Relaxed structures from a DFT study of atomic Cl adsorbed on Co(0001), with a full layer of H in fcc hollows

They can include metastable forms and reference structures, such as a clean host or a free molecule. Learned potentials proposed many of the starting structures, and made any amorphous part.

A slab (Co64H16, net moment 115.5 μB), relaxed in r2SCAN+rVV10 with the first 32 atoms held:
80
Lattice="9.8533 0 0 -4.9267 8.5332 0 0 0 24" pbc="T T F"
Co 0 1.422 5
Co 2.463 1.422 5
Co 4.927 1.422 5
Co 7.39 1.422 5
Co -1.232 3.555 5
Co 1.232 3.555 5
Co 3.695 3.555 5
Co 6.158 3.555 5
Co -2.463 5.689 5
Co 0 5.689 5
Co 2.463 5.689 5
Co 4.927 5.689 5
Co -3.695 7.822 5
Co -1.232 7.822 5
Co 1.232 7.822 5
Co 3.695 7.822 5
Co 1.232 0.711 7.001
Co 3.695 0.711 7.001
Co 6.158 0.711 7.001
Co 8.622 0.711 7.001
Co 0 2.844 7.001
Co 2.463 2.844 7.001
Co 4.927 2.844 7.001
Co 7.39 2.844 7.001
Co -1.232 4.978 7.001
Co 1.232 4.978 7.001
Co 3.695 4.978 7.001
Co 6.158 4.978 7.001
Co -2.463 7.111 7.001
Co 0 7.111 7.001
Co 2.463 7.111 7.001
Co 4.927 7.111 7.001
Co -0.056 1.415 9.015
Co 2.478 1.414 9.016
Co 1.21 3.608 9.015
Co 4.912 1.434 9.058
Co 7.363 1.435 9.059
Co -1.267 3.576 9.055
Co 3.689 3.575 9.053
Co 6.138 3.568 9.06
Co -2.485 5.7 9.06
Co -0.024 5.706 9.059
Co 2.445 5.706 9.058
Co 4.906 5.7 9.062
Co -3.714 7.818 9.053
Co -1.249 7.829 9.058
Co 1.212 7.834 9.058
Co 3.671 7.83 9.058
H 1.21 2.147 10.1
Co 1.209 0.687 11.003
Co 6.135 0.721 11.037
Co 7.366 2.848 11.05
Co -0.056 2.876 11.009
Co 2.473 2.876 11.003
Co 4.906 2.85 11.048
Co -1.247 4.997 11.05
Co 3.667 4.997 11.048
Co 6.136 4.99 11.034
Co -2.478 7.126 11.048
Co -0.02 7.127 11.037
Co 2.44 7.125 11.039
Co 4.896 7.125 11.049
Co 3.661 0.731 11.063
Co 8.612 0.732 11.06
Co 1.209 4.976 11.06
H -0.016 0.034 11.987
H 2.439 0.035 11.99
H 4.909 0.01 11.969
H 7.372 0.012 11.962
H -1.226 2.136 11.995
H 3.652 2.137 11.99
H 6.137 2.135 11.974
H 0.001 4.26 11.994
H 2.426 4.264 11.987
H 4.915 4.282 11.955
H 7.365 4.281 11.957
H -1.243 6.417 11.974
H 1.213 6.409 11.962
H 3.664 6.417 11.977
H 6.14 6.402 11.955

A slab (ClCo64H16, net moment 98.6 μB), relaxed in rev-vdW-DF2 with the first 32 atoms held:
81
Lattice="9.8918 0 0 -4.9459 8.5665 0 0 0 24.0936" pbc="T T F"
Co 0 1.428 5.02
Co 2.473 1.428 5.02
Co 4.946 1.428 5.02
Co 7.419 1.428 5.02
Co -1.237 3.569 5.02
Co 1.237 3.569 5.02
Co 3.709 3.569 5.02
Co 6.182 3.569 5.02
Co -2.473 5.711 5.02
Co 0 5.711 5.02
Co 2.473 5.711 5.02
Co 4.946 5.711 5.02
Co -3.709 7.853 5.02
Co -1.237 7.853 5.02
Co 1.237 7.853 5.02
Co 3.709 7.853 5.02
Co 1.237 0.714 7.028
Co 3.709 0.714 7.028
Co 6.182 0.714 7.028
Co 8.656 0.714 7.028
Co 0 2.855 7.028
Co 2.473 2.855 7.028
Co 4.946 2.855 7.028
Co 7.419 2.855 7.028
Co -1.237 4.997 7.028
Co 1.237 4.997 7.028
Co 3.709 4.997 7.028
Co 6.182 4.997 7.028
Co -2.473 7.139 7.028
Co 0 7.139 7.028
Co 2.473 7.139 7.028
Co 4.946 7.139 7.028
Co -0.025 1.414 9.041
Co 2.495 1.415 9.041
Co 4.947 1.43 9.045
Co 7.413 1.429 9.044
Co 1.236 3.598 9.041
Co 6.181 3.572 9.039
Co -2.476 5.711 9.039
Co -0.003 5.715 9.044
Co 2.475 5.714 9.045
Co 4.948 5.71 9.039
Co 3.708 7.849 9.044
Co -1.238 7.85 9.045
Co 1.235 7.854 9.046
Co -1.233 3.567 9.056
Co 3.704 3.568 9.057
Co -3.711 7.858 9.057
H 1.236 2.142 10.072
Co 3.741 0.695 11.012
Co 6.18 0.714 11.033
Co 8.619 0.694 11.011
Co 4.96 2.859 11.018
Co 7.402 2.859 11.016
Co -1.248 5.01 11.016
Co 1.235 5.039 11.011
Co 3.718 5.009 11.018
Co 6.182 4.997 11.021
Co -2.469 7.124 11.018
Co -0.001 7.14 11.033
Co 2.469 7.141 11.031
Co 4.94 7.125 11.018
Co 1.232 0.699 11.13
Co -0.012 2.862 11.13
Co 2.484 2.867 11.13
H 3.775 2.131 11.938
H 8.58 2.131 11.936
H -2.47 4.282 11.942
H 4.937 4.284 11.945
H -0.029 4.353 11.936
H 2.494 4.358 11.94
H 6.177 6.432 11.945
H -2.431 8.515 11.938
H 4.891 8.511 11.94
H 6.179 2.148 11.952
H -1.244 6.424 11.952
H 1.231 6.44 11.967
H 3.711 6.424 11.952
H 0.004 8.564 11.965
H 2.457 8.563 11.967
Cl 1.23 2.145 13.033

A slab (ClCo64H16, net moment 100.7 μB), relaxed in vdW-DF2 with the first 32 atoms held:
81
Lattice="10.2031 0 0 -5.1016 8.8362 0 0 0 24.852" pbc="T T F"
Co 0 1.472 5.178
Co 2.55 1.472 5.178
Co 5.102 1.472 5.178
Co 7.652 1.472 5.178
Co -1.276 3.681 5.178
Co 1.276 3.681 5.178
Co 3.826 3.681 5.178
Co 6.377 3.681 5.178
Co -2.55 5.891 5.178
Co 0 5.891 5.178
Co 2.55 5.891 5.178
Co 5.102 5.891 5.178
Co -3.826 8.1 5.178
Co -1.276 8.1 5.178
Co 1.276 8.1 5.178
Co 3.826 8.1 5.178
Co 1.276 0.736 7.25
Co 3.826 0.736 7.25
Co 6.377 0.736 7.25
Co 8.928 0.736 7.25
Co 0 2.945 7.25
Co 2.55 2.945 7.25
Co 5.102 2.945 7.25
Co 7.652 2.945 7.25
Co -1.276 5.155 7.25
Co 1.276 5.155 7.25
Co 3.826 5.155 7.25
Co 6.377 5.155 7.25
Co -2.55 7.363 7.25
Co 0 7.363 7.25
Co 2.55 7.363 7.25
Co 5.102 7.363 7.25
Co -0.028 1.459 9.326
Co 2.572 1.46 9.327
Co 5.103 1.475 9.331
Co 7.645 1.474 9.331
Co -1.275 3.681 9.335
Co 1.274 3.712 9.326
Co 3.821 3.683 9.336
Co 6.373 3.686 9.325
Co -2.557 5.892 9.325
Co -0.005 5.897 9.331
Co 2.552 5.896 9.331
Co 5.102 5.89 9.324
Co -3.829 8.104 9.336
Co -1.277 8.098 9.331
Co 1.272 8.102 9.333
Co 3.822 8.097 9.331
H 1.276 2.21 10.421
Co 3.86 0.717 11.359
Co 6.374 0.737 11.389
Co 8.887 0.716 11.36
Co 5.116 2.952 11.367
Co 7.631 2.951 11.365
Co -1.291 5.17 11.365
Co 1.273 5.2 11.36
Co 3.834 5.169 11.366
Co 6.373 5.157 11.373
Co -2.549 7.348 11.367
Co 5.093 7.349 11.367
Co -0.001 7.366 11.389
Co 2.544 7.367 11.387
Co 1.269 0.728 11.484
Co -0.01 2.951 11.48
Co 2.555 2.955 11.484
H 3.879 2.207 12.249
H 8.86 2.206 12.247
H -0.03 4.478 12.246
H -2.522 8.791 12.249
H 6.37 2.212 12.275
H 5.092 4.423 12.264
H 7.646 4.421 12.261
H 2.569 4.481 12.253
H -1.281 6.632 12.275
H 1.269 6.648 12.294
H 3.821 6.63 12.274
H 6.368 6.633 12.264
H 0.007 8.832 12.291
H 2.53 8.831 12.294
H 5.056 8.788 12.253
Cl 1.271 2.212 13.506

A slab (ClCo64H16, net moment 103.9 μB), relaxed in RPBE with the first 32 atoms held:
81
Lattice="10.0524 0 0 -5.0262 8.7056 0 0 0 24.4848" pbc="T T F"
Co 0 1.451 5.101
Co 2.513 1.451 5.101
Co 5.027 1.451 5.101
Co 7.539 1.451 5.101
Co -1.257 3.627 5.101
Co 1.257 3.627 5.101
Co 3.77 3.627 5.101
Co 6.282 3.627 5.101
Co -2.513 5.804 5.101
Co 0 5.804 5.101
Co 2.513 5.804 5.101
Co 5.026 5.804 5.101
Co -3.77 7.98 5.101
Co -1.257 7.98 5.101
Co 1.257 7.98 5.101
Co 3.77 7.98 5.101
Co 1.257 0.725 7.142
Co 3.77 0.725 7.142
Co 6.282 0.725 7.142
Co 8.796 0.725 7.142
Co 0 2.901 7.142
Co 2.513 2.901 7.142
Co 5.027 2.901 7.142
Co 7.539 2.901 7.142
Co -1.257 5.079 7.142
Co 1.257 5.079 7.142
Co 3.77 5.079 7.142
Co 6.282 5.079 7.142
Co -2.513 7.255 7.142
Co 0 7.255 7.142
Co 2.513 7.255 7.142
Co 5.027 7.255 7.142
Co -0.027 1.441 9.198
Co 2.529 1.442 9.198
Co 5.026 1.455 9.194
Co 7.53 1.455 9.195
Co -1.257 3.628 9.203
Co 3.76 3.629 9.206
Co 6.277 3.633 9.191
Co 1.252 3.655 9.198
Co -2.522 5.806 9.191
Co -0.007 5.811 9.195
Co 2.512 5.81 9.195
Co 5.024 5.805 9.191
Co -3.775 7.988 9.206
Co -1.26 7.979 9.194
Co 1.251 7.983 9.198
Co 3.764 7.979 9.195
H 1.255 2.179 10.257
Co 3.801 0.708 11.19
Co 6.277 0.727 11.22
Co 8.753 0.707 11.193
Co 5.037 2.909 11.2
Co 7.517 2.909 11.198
Co -1.274 5.095 11.198
Co 1.251 5.124 11.193
Co 3.774 5.094 11.2
Co 6.277 5.082 11.207
Co -2.514 7.242 11.2
Co 5.015 7.243 11.201
Co -0.004 7.258 11.22
Co 2.504 7.26 11.218
Co 1.247 0.718 11.326
Co -0.014 2.91 11.322
Co 2.515 2.914 11.326
H 3.829 2.168 12.101
H 6.274 2.183 12.119
H 8.718 2.167 12.1
H -0.03 4.424 12.099
H 2.529 4.426 12.107
H 5.014 4.356 12.111
H 7.533 4.356 12.107
H -1.266 6.534 12.119
H 3.765 6.532 12.119
H 6.273 6.538 12.111
H 1.25 6.551 12.136
H -2.476 8.658 12.101
H 0.006 8.702 12.132
H 2.491 8.701 12.136
H 4.971 8.655 12.107
Cl 1.251 2.18 13.279

A slab (Co64H16, net moment 98.7 μB), relaxed in rev-vdW-DF2 with the first 32 atoms held:
80
Lattice="9.8918 0 0 -4.9459 8.5665 0 0 0 24.0936" pbc="T T F"
Co 0 1.428 5.02
Co 2.473 1.428 5.02
Co 4.946 1.428 5.02
Co 7.419 1.428 5.02
Co -1.237 3.569 5.02
Co 1.237 3.569 5.02
Co 3.709 3.569 5.02
Co 6.182 3.569 5.02
Co -2.473 5.711 5.02
Co 0 5.711 5.02
Co 2.473 5.711 5.02
Co 4.946 5.711 5.02
Co -3.709 7.853 5.02
Co -1.237 7.853 5.02
Co 1.237 7.853 5.02
Co 3.709 7.853 5.02
Co 1.237 0.714 7.028
Co 3.709 0.714 7.028
Co 6.182 0.714 7.028
Co 8.656 0.714 7.028
Co 0 2.855 7.028
Co 2.473 2.855 7.028
Co 4.946 2.855 7.028
Co 7.419 2.855 7.028
Co -1.237 4.997 7.028
Co 1.237 4.997 7.028
Co 3.709 4.997 7.028
Co 6.182 4.997 7.028
Co -2.473 7.139 7.028
Co 0 7.139 7.028
Co 2.473 7.139 7.028
Co 4.946 7.139 7.028
Co -0.003 1.429 9.046
Co 2.47 1.429 9.046
Co 4.942 1.429 9.047
Co 7.416 1.429 9.046
Co -1.239 3.571 9.047
Co 1.234 3.571 9.046
Co 3.706 3.571 9.047
Co 6.18 3.571 9.047
Co -2.476 5.712 9.046
Co -0.003 5.713 9.046
Co 2.47 5.713 9.046
Co 4.943 5.712 9.046
Co -3.712 7.854 9.046
Co -1.24 7.854 9.046
Co 1.233 7.854 9.046
Co 3.706 7.854 9.046
Co 1.232 0.716 11.025
Co 3.705 0.716 11.027
Co 6.178 0.717 11.026
Co 8.651 0.716 11.026
Co -0.004 2.858 11.026
Co 2.468 2.858 11.026
Co 4.942 2.857 11.026
Co 7.414 2.857 11.027
Co -1.24 5 11.026
Co 1.231 5 11.026
Co 3.704 5 11.025
Co 6.178 5 11.026
Co -2.478 7.141 11.026
Co -0.004 7.141 11.026
Co 2.468 7.141 11.026
Co 4.942 7.141 11.026
H 2.466 0.003 11.947
H 4.938 0.005 11.948
H 7.411 0.004 11.947
H 9.884 0.004 11.947
H 1.229 2.146 11.947
H 3.702 2.146 11.948
H 6.176 2.146 11.948
H 8.648 2.146 11.949
H -0.008 4.287 11.948
H 2.466 4.288 11.948
H 4.937 4.288 11.947
H 7.411 4.287 11.947
H -1.244 6.429 11.947
H 1.228 6.428 11.948
H 3.702 6.429 11.947
H 6.174 6.429 11.949

A slab (Co64H16, net moment 100.6 μB), relaxed in vdW-DF2 with the first 32 atoms held:
80
Lattice="10.2031 0 0 -5.1016 8.8362 0 0 0 24.852" pbc="T T F"
Co 0 1.472 5.178
Co 2.55 1.472 5.178
Co 5.102 1.472 5.178
Co 7.652 1.472 5.178
Co -1.276 3.681 5.178
Co 1.276 3.681 5.178
Co 3.826 3.681 5.178
Co 6.377 3.681 5.178
Co -2.55 5.891 5.178
Co 0 5.891 5.178
Co 2.55 5.891 5.178
Co 5.102 5.891 5.178
Co -3.826 8.1 5.178
Co -1.276 8.1 5.178
Co 1.276 8.1 5.178
Co 3.826 8.1 5.178
Co 1.276 0.736 7.25
Co 3.826 0.736 7.25
Co 6.377 0.736 7.25
Co 8.928 0.736 7.25
Co 0 2.945 7.25
Co 2.55 2.945 7.25
Co 5.102 2.945 7.25
Co 7.652 2.945 7.25
Co -1.276 5.155 7.25
Co 1.276 5.155 7.25
Co 3.826 5.155 7.25
Co 6.377 5.155 7.25
Co -2.55 7.363 7.25
Co 0 7.363 7.25
Co 2.55 7.363 7.25
Co 5.102 7.363 7.25
Co -0.002 1.474 9.334
Co 2.548 1.474 9.334
Co 5.099 1.474 9.335
Co 7.65 1.474 9.334
Co -1.277 3.683 9.335
Co 1.274 3.683 9.334
Co 3.824 3.683 9.335
Co 6.375 3.683 9.335
Co -2.553 5.891 9.334
Co -0.002 5.892 9.334
Co 2.548 5.892 9.334
Co 5.1 5.891 9.334
Co -3.828 8.1 9.334
Co -1.278 8.101 9.334
Co 1.273 8.101 9.334
Co 3.824 8.101 9.334
Co 1.272 0.738 11.379
Co 3.822 0.738 11.382
Co 6.373 0.739 11.38
Co 8.924 0.738 11.38
Co -0.004 2.948 11.38
Co 2.547 2.948 11.38
Co 5.098 2.947 11.38
Co 7.649 2.947 11.382
Co -1.279 5.157 11.38
Co 1.271 5.157 11.38
Co 3.821 5.157 11.379
Co 6.373 5.157 11.38
Co -2.555 7.365 11.38
Co -0.004 7.365 11.38
Co 2.547 7.365 11.38
Co 5.098 7.365 11.38
H 2.544 0.003 12.274
H 5.094 0.005 12.275
H 7.645 0.004 12.274
H 10.195 0.004 12.274
H 1.268 2.213 12.274
H 3.818 2.213 12.275
H 6.371 2.213 12.275
H 8.921 2.213 12.276
H -0.008 4.422 12.275
H 2.544 4.423 12.275
H 5.093 4.423 12.274
H 7.645 4.422 12.274
H -1.282 6.631 12.274
H 1.267 6.63 12.275
H 3.818 6.631 12.274
H 6.369 6.631 12.276

A slab (Co64H16, net moment 103.8 μB), relaxed in RPBE with the first 32 atoms held:
80
Lattice="10.0524 0 0 -5.0262 8.7056 0 0 0 24.4848" pbc="T T F"
Co 0 1.451 5.101
Co 2.513 1.451 5.101
Co 5.027 1.451 5.101
Co 7.539 1.451 5.101
Co -1.257 3.627 5.101
Co 1.257 3.627 5.101
Co 3.77 3.627 5.101
Co 6.282 3.627 5.101
Co -2.513 5.804 5.101
Co 0 5.804 5.101
Co 2.513 5.804 5.101
Co 5.026 5.804 5.101
Co -3.77 7.98 5.101
Co -1.257 7.98 5.101
Co 1.257 7.98 5.101
Co 3.77 7.98 5.101
Co 1.257 0.725 7.142
Co 3.77 0.725 7.142
Co 6.282 0.725 7.142
Co 8.796 0.725 7.142
Co 0 2.901 7.142
Co 2.513 2.901 7.142
Co 5.027 2.901 7.142
Co 7.539 2.901 7.142
Co -1.257 5.079 7.142
Co 1.257 5.079 7.142
Co 3.77 5.079 7.142
Co 6.282 5.079 7.142
Co -2.513 7.255 7.142
Co 0 7.255 7.142
Co 2.513 7.255 7.142
Co 5.027 7.255 7.142
Co -0.006 1.454 9.196
Co 2.506 1.454 9.196
Co 5.019 1.454 9.197
Co 7.533 1.454 9.196
Co -1.262 3.631 9.197
Co 1.251 3.631 9.196
Co 3.763 3.631 9.197
Co 6.277 3.631 9.197
Co -2.519 5.807 9.196
Co -0.006 5.808 9.196
Co 2.506 5.808 9.196
Co 5.02 5.807 9.196
Co -3.776 7.983 9.196
Co -1.263 7.984 9.196
Co 1.25 7.984 9.196
Co 3.763 7.984 9.196
Co 1.247 0.731 11.21
Co 3.76 0.731 11.212
Co 6.273 0.732 11.211
Co 8.786 0.731 11.211
Co -0.01 2.908 11.211
Co 2.503 2.908 11.211
Co 5.017 2.907 11.211
Co 7.529 2.907 11.212
Co -1.266 5.084 11.211
Co 1.246 5.084 11.211
Co 3.759 5.084 11.21
Co 6.273 5.084 11.211
Co -2.524 7.26 11.211
Co -0.01 7.26 11.211
Co 2.503 7.26 11.211
Co 5.017 7.26 11.211
H 2.502 0.006 12.114
H 5.014 0.008 12.115
H 7.527 0.007 12.114
H 10.04 0.007 12.114
H 1.245 2.183 12.114
H 3.758 2.183 12.115
H 6.272 2.183 12.115
H 8.784 2.183 12.116
H -0.012 4.359 12.115
H 2.502 4.36 12.115
H 5.013 4.36 12.114
H 7.527 4.359 12.114
H -1.268 6.536 12.114
H 1.244 6.535 12.115
H 3.758 6.536 12.114
H 6.271 6.536 12.116
